Relaxed point defects in BaSn3O4 (P-62c)

Each is one defect in a periodic cell, named by the atoms that it adds and removes. Nearby atoms may have rearranged, and its site needn't be the most stable one. Unless it was free, the lattice is the bulk crystal's, which may come from another functional.

Sn in place of one O atom (Ba6O23Sn19, charge -1, atomic moments summing to 0.6 μB), loosely relaxed in r2SCAN:
48
Lattice="7.7064 0 -6.069 -3.8532 6.6739 -6.069 3.8532 6.6739 6.069" pbc="T T T"
Sn 3.916 8.977 -7.693
Sn 1.891 5.474 -7.602
Sn 5.796 5.488 -7.514
O 6.252 2.494 -6.083
O 2.394 4.151 -6.093
O -1.207 6.454 -6.059
O 6.736 6.659 -6.069
O 2.722 9.055 -6.052
O 6.269 10.84 -6.073
Sn 5.753 1.15 -4.575
O 3.857 2.243 -4.575
Sn 3.787 4.436 -4.579
Ba 7.72 4.43 -4.567
Ba -0.018 4.48 -4.57
Sn -2.37 7.375 -4.568
Sn 2.458 7.593 -4.568
Sn -0.016 8.893 -4.598
O 7.717 8.856 -4.553
Ba 3.85 11.071 -4.562
Sn 5.885 7.741 -4.509
Sn 7.651 11.027 -4.529
O -1.188 6.48 -3.07
O 2.715 9.049 -3.077
O 6.264 2.492 -3.039
O 2.377 4.17 -3.043
O 6.794 6.641 -3.022
O 6.243 10.811 -3.037
Ba 3.846 2.241 -1.74
Sn 1.784 5.563 -1.619
Sn 1.987 12.124 -1.628
Sn -0.057 2.292 -1.524
O -0.042 4.432 -1.498
O 7.716 4.451 -1.504
Sn 5.884 5.548 -1.512
Ba 7.708 8.89 -1.47
O 3.878 11.095 -1.517
Sn 9.551 5.565 -1.442
Ba 0.006 8.885 -1.378
Sn 3.919 8.945 -1.441
O 2.35 4.471 -0.001
O 6.762 6.65 -0.003
O 2.415 9.168 -0.01
Sn 3.711 5.029 1.505
Sn 5.839 7.758 1.491
Sn 1.92 7.869 1.534
O 2.335 4.454 2.989
O 6.753 6.663 3.029
O 2.399 9.201 3.032
